Relaxed surfaces of Ca2TiPt7P3 (I-4m2)

Miller indices refer to the conventional cell with roughly a = 4.1 Å, c = 27.2 Å. A slab's termination, or an adsorbate's site, needn't be the most stable one. Unless it was free, the lattice is the bulk crystal's, which may come from another functional.

A (001) slab (2 Ca, 3 P, 7 Pt and 1 Ti atoms), relaxed in r2SCAN with the first 7 atoms held:
13
Lattice="4.0204 0 0 0 4.0204 0 0 0 27.3539" pbc="T T F"
P 0 0 6.313
Pt 2.01 0 7.646
Pt 0 2.01 7.644
Ti 2.01 2.01 9.534
Pt 0 0 9.594
Pt 2.01 0 11.513
Pt 0 2.01 11.484
P 0 0 12.891
Ca 2.01 2.01 14.034
Pt 0 0 15.194
P 0 2.01 16.366
Pt 2.01 2.01 17.431
Ca 0 0 18.428

A (001) slab with CO added as an adsorbate (1 C, 8 Ca, 1 O, 12 P, 28 Pt and 4 Ti atoms), relaxed in r2SCAN with the first 28 atoms held:
54
Lattice="8.0407 0 0 0 8.0407 0 0 0 27.3539" pbc="T T F"
P 0 0 6.313
P 4.02 0 6.313
P 0 4.02 6.313
P 4.02 4.02 6.313
Pt 2.01 0 7.646
Pt 6.031 0 7.646
Pt 0 2.01 7.644
Pt 4.02 2.01 7.644
Pt 2.01 4.02 7.646
Pt 6.031 4.02 7.646
Pt 0 6.031 7.644
Pt 4.02 6.031 7.644
Ti 2.01 2.01 9.534
Ti 6.031 2.01 9.534
Ti 2.01 6.031 9.534
Ti 6.031 6.031 9.534
Pt 0 0 9.594
Pt 4.02 0 9.594
Pt 0 4.02 9.594
Pt 4.02 4.02 9.594
Pt 2.01 0 11.513
Pt 6.031 0 11.513
Pt 0 2.01 11.484
Pt 4.02 2.01 11.484
Pt 2.01 4.02 11.513
Pt 6.031 4.02 11.513
Pt 0 6.031 11.484
Pt 4.02 6.031 11.484
P 4.026 4.023 12.891
P 8.035 4.022 12.891
P 4.026 8.039 12.892
P 8.035 8.039 12.892
Ca 2.01 2.01 14.021
Ca 2.01 6.031 14.037
Ca 6.03 6.031 14.044
Ca 6.031 2.01 14.072
Pt 0.041 0.003 15.189
Pt 3.979 0.003 15.188
Pt 0.04 4.017 15.188
Pt 3.98 4.017 15.187
P 0.054 6.03 16.348
P 3.966 6.03 16.347
P 0.198 2.011 16.439
P 3.822 2.011 16.436
Pt 6.03 2.011 17.185
Pt 6.03 6.03 17.314
Pt 2.01 6.031 17.551
Pt 2.009 2.01 18.081
Ca 4.127 4.046 18.419
Ca 7.932 4.046 18.42
Ca 4.128 8.015 18.418
Ca 7.931 8.015 18.419
C 2.041 2.009 19.928
O 2.075 2.01 21.105

A (001) slab with CO added as an adsorbate (1 C, 8 Ca, 1 O, 12 P, 28 Pt and 4 Ti atoms), relaxed in r2SCAN with the first 28 atoms held:
54
Lattice="8.0407 0 0 0 8.0407 0 0 0 27.3539" pbc="T T F"
P 0 0 6.313
P 4.02 0 6.313
P 0 4.02 6.313
P 4.02 4.02 6.313
Pt 2.01 0 7.646
Pt 6.031 0 7.646
Pt 0 2.01 7.644
Pt 4.02 2.01 7.644
Pt 2.01 4.02 7.646
Pt 6.031 4.02 7.646
Pt 0 6.031 7.644
Pt 4.02 6.031 7.644
Ti 2.01 2.01 9.534
Ti 6.031 2.01 9.534
Ti 2.01 6.031 9.534
Ti 6.031 6.031 9.534
Pt 0 0 9.594
Pt 4.02 0 9.594
Pt 0 4.02 9.594
Pt 4.02 4.02 9.594
Pt 2.01 0 11.513
Pt 6.031 0 11.513
Pt 0 2.01 11.484
Pt 4.02 2.01 11.484
Pt 2.01 4.02 11.513
Pt 6.031 4.02 11.513
Pt 0 6.031 11.484
Pt 4.02 6.031 11.484
P 4.025 4.024 12.888
P 8.037 4.024 12.888
P 4.023 8.036 12.894
P 8.038 8.035 12.894
Ca 2.01 2.007 14.041
Ca 6.031 2.006 14.043
Ca 2.01 6.025 14.042
Ca 6.031 6.034 14.042
Pt 0.01 4.022 15.186
Pt 4.011 4.024 15.185
Pt 0.006 8.023 15.197
Pt 4.015 8.024 15.197
P 0.072 2.009 16.361
P 3.949 2.011 16.36
P 4.035 6.013 16.381
P 8.027 6.011 16.38
Pt 6.031 2.025 17.286
Pt 2.01 6.087 17.383
Pt 6.031 5.95 17.456
Pt 2.01 1.784 17.643
Ca 4.159 8.017 18.442
Ca 7.903 8.016 18.442
Ca 0.077 3.997 18.479
Ca 3.945 3.998 18.479
C 2.014 2.231 19.474
O 2.015 3.312 20.083

A (001) slab (8 Ca, 12 P, 28 Pt and 4 Ti atoms), relaxed in HSE06+D4 with the first 28 atoms held:
52
Lattice="8.0407 0 0 0 8.0407 0 0 0 27.3539" pbc="T T F"
P 0 0 6.313
P 4.02 0 6.313
P 0 4.02 6.313
P 4.02 4.02 6.313
Pt 2.01 0 7.646
Pt 6.031 0 7.646
Pt 0 2.01 7.644
Pt 4.02 2.01 7.644
Pt 2.01 4.02 7.646
Pt 6.031 4.02 7.646
Pt 0 6.031 7.644
Pt 4.02 6.031 7.644
Ti 2.01 2.01 9.534
Ti 6.031 2.01 9.534
Ti 2.01 6.031 9.534
Ti 6.031 6.031 9.534
Pt 0 0 9.594
Pt 4.02 0 9.594
Pt 0 4.02 9.594
Pt 4.02 4.02 9.594
Pt 2.01 0 11.513
Pt 6.031 0 11.513
Pt 0 2.01 11.484
Pt 4.02 2.01 11.484
Pt 2.01 4.02 11.513
Pt 6.031 4.02 11.513
Pt 0 6.031 11.484
Pt 4.02 6.031 11.484
P 0 0 12.846
P 4.02 0 12.846
P 0 4.02 12.846
P 4.02 4.02 12.846
Ca 2.01 2.01 13.982
Ca 6.031 2.01 13.982
Ca 2.01 6.031 13.982
Ca 6.031 6.031 13.982
Pt 0 0 15.127
Pt 4.02 0 15.127
Pt 0 4.02 15.127
Pt 4.02 4.02 15.127
P 0 2.01 16.273
P 4.02 2.01 16.273
P 0 6.031 16.273
P 4.02 6.031 16.273
Pt 2.01 2.01 17.294
Pt 6.031 2.01 17.294
Pt 2.01 6.031 17.294
Pt 6.031 6.031 17.294
Ca 0 0 18.31
Ca 4.02 0 18.31
Ca 0 4.02 18.31
Ca 4.02 4.02 18.31

A (001) slab with CO added as an adsorbate (1 C, 8 Ca, 1 O, 12 P, 28 Pt and 4 Ti atoms), relaxed in HSE06+D4 with the first 28 atoms held:
54
Lattice="8.0407 0 0 0 8.0407 0 0 0 27.3539" pbc="T T F"
P 0 0 6.313
P 4.02 0 6.313
P 0 4.02 6.313
P 4.02 4.02 6.313
Pt 2.01 0 7.646
Pt 6.031 0 7.646
Pt 0 2.01 7.644
Pt 4.02 2.01 7.644
Pt 2.01 4.02 7.646
Pt 6.031 4.02 7.646
Pt 0 6.031 7.644
Pt 4.02 6.031 7.644
Ti 2.01 2.01 9.534
Ti 6.031 2.01 9.534
Ti 2.01 6.031 9.534
Ti 6.031 6.031 9.534
Pt 0 0 9.594
Pt 4.02 0 9.594
Pt 0 4.02 9.594
Pt 4.02 4.02 9.594
Pt 2.01 0 11.513
Pt 6.031 0 11.513
Pt 0 2.01 11.484
Pt 4.02 2.01 11.484
Pt 2.01 4.02 11.513
Pt 6.031 4.02 11.513
Pt 0 6.031 11.484
Pt 4.02 6.031 11.484
P 4.025 4.023 12.849
P 8.036 4.023 12.849
P 4.025 8.038 12.85
P 8.036 8.038 12.85
Ca 2.01 2.01 13.982
Ca 6.03 2.01 14.015
Ca 2.01 6.031 13.99
Ca 6.031 6.031 13.992
Pt 0.038 0.003 15.128
Pt 3.981 0.002 15.128
Pt 0.038 4.018 15.126
Pt 3.981 4.018 15.127
P 0.205 2.011 16.349
P 0.053 6.03 16.258
P 3.972 6.03 16.259
P 3.82 2.011 16.351
Pt 6.033 2.011 17.061
Pt 6.033 6.03 17.204
Pt 2.012 6.031 17.418
Pt 2.013 2.01 17.988
Ca 4.136 4.043 18.306
Ca 7.93 4.044 18.306
Ca 4.137 8.018 18.305
Ca 7.929 8.017 18.304
C 2 2.009 19.83
O 1.988 2.01 20.997
